Relaxed structures: Im-3m Mo(110) on Fm-3m Co2FeAl(110)

6 cells of Mo(110) on 2 of Co2FeAl(110), with [1-1-1] along [001]; the film is strained by +3.5% and +3.5% in the plane and −2.7% along its normal. The learned potential PET-MAD placed the film on the substrate, for up to three pairs of terminations. DFT then relaxed up to 6 Å on each side of the interface, with the rest of the substrate held and the rest of the film rigid, and the same atoms of each slab alone.

The interface (Al12Co24Fe12Mo36), relaxed in r2SCAN+rVV10:
84
Lattice="0 5.6437 0 -7.9814 0 0 0 0 35.84" pbc="T T F"
Al -5.986 0 6.512
Al -1.995 0 6.512
Co -3.991 1.411 6.512
Co 0 1.411 6.512
Fe -5.986 2.822 6.512
Fe -1.995 2.822 6.512
Co -3.991 4.233 6.512
Co 0 4.233 6.512
Fe -3.991 0 8.508
Fe 0 0 8.508
Co -5.986 1.411 8.508
Co -1.995 1.411 8.508
Al -3.991 2.822 8.508
Al 0 2.822 8.508
Co -5.986 4.233 8.508
Co -1.995 4.233 8.508
Al -5.986 0 10.503
Al -1.995 0 10.503
Co -3.991 1.411 10.503
Co 0 1.411 10.503
Fe -5.986 2.822 10.503
Fe -1.995 2.822 10.503
Co -3.991 4.233 10.503
Co 0 4.233 10.503
Fe -3.991 0 12.494
Fe 0 0 12.495
Co -5.987 1.406 12.508
Co -1.996 1.416 12.508
Al -3.991 2.822 12.494
Al 0 2.822 12.495
Co -5.986 4.228 12.508
Co -1.995 4.237 12.508
Al -2 0.02 14.507
Co -7.98 1.407 14.501
Co -3.995 1.407 14.494
Fe -5.984 2.803 14.504
Fe -1.998 2.84 14.504
Co -3.987 4.235 14.494
Co -0.003 4.237 14.501
Al -5.982 5.623 14.507
Al -0.001 2.824 16.447
Fe -0.001 0.002 16.462
Al -3.991 2.821 16.451
Fe -3.992 5.643 16.48
Co -5.985 1.327 16.571
Co -2.001 1.449 16.558
Co -5.981 4.194 16.558
Co -1.998 4.316 16.571
Mo -1.404 0.372 18.718
Mo -6.601 2.422 18.729
Mo -1.404 3.203 18.726
Mo -6.601 5.256 18.719
Mo -3.999 1.393 18.755
Mo -4.005 4.239 18.756
Mo -5.339 0.468 20.867
Mo -0.011 1.4 20.853
Mo -2.666 2.335 20.87
Mo -5.34 3.292 20.87
Mo -0.015 4.227 20.853
Mo -2.667 5.159 20.867
Mo -1.341 0.465 23.003
Mo -4.002 1.402 23.013
Mo -6.666 2.341 23.001
Mo -1.341 3.286 23.001
Mo -4.005 4.225 23.013
Mo -6.666 5.162 23.003
Mo -5.334 0.462 25.166
Mo -0.013 1.403 25.166
Mo -2.673 2.343 25.166
Mo -5.334 3.284 25.166
Mo -0.013 4.224 25.166
Mo -2.673 5.165 25.166
Mo -1.341 0.462 27.355
Mo -4.002 1.403 27.355
Mo -6.662 2.344 27.355
Mo -1.341 3.284 27.355
Mo -4.002 4.225 27.355
Mo -6.662 5.165 27.355
Mo -5.33 0.461 29.384
Mo -0.009 1.401 29.384
Mo -2.67 2.342 29.384
Mo -5.33 3.283 29.384
Mo -0.009 4.223 29.384
Mo -2.67 5.164 29.384

The strained slab of Im-3m Mo(110) alone (Mo36), relaxed in r2SCAN+rVV10:
36
Lattice="0 5.6437 0 -7.9814 0 0 0 0 24" pbc="T T F"
Mo -1.347 0.458 6.71
Mo -4.007 1.399 6.71
Mo -6.668 2.339 6.71
Mo -1.347 3.28 6.71
Mo -4.007 4.22 6.71
Mo -6.668 5.161 6.71
Mo -5.337 0.458 8.723
Mo -0.016 1.398 8.723
Mo -2.677 2.339 8.723
Mo -5.337 3.28 8.723
Mo -0.016 4.22 8.723
Mo -2.677 5.161 8.723
Mo -1.347 0.458 10.914
Mo -4.008 1.399 10.914
Mo -6.668 2.339 10.914
Mo -1.347 3.28 10.914
Mo -4.008 4.22 10.914
Mo -6.668 5.161 10.914
Mo -5.339 0.458 13.067
Mo -0.018 1.399 13.067
Mo -2.678 2.339 13.067
Mo -5.339 3.28 13.067
Mo -0.018 4.221 13.067
Mo -2.678 5.161 13.067
Mo -1.346 0.458 15.256
Mo -4.006 1.399 15.256
Mo -6.667 2.34 15.256
Mo -1.346 3.28 15.256
Mo -4.006 4.221 15.256
Mo -6.667 5.162 15.256
Mo -5.335 0.457 17.285
Mo -0.014 1.397 17.285
Mo -2.675 2.338 17.285
Mo -5.335 3.279 17.285
Mo -0.014 4.219 17.285
Mo -2.675 5.16 17.285
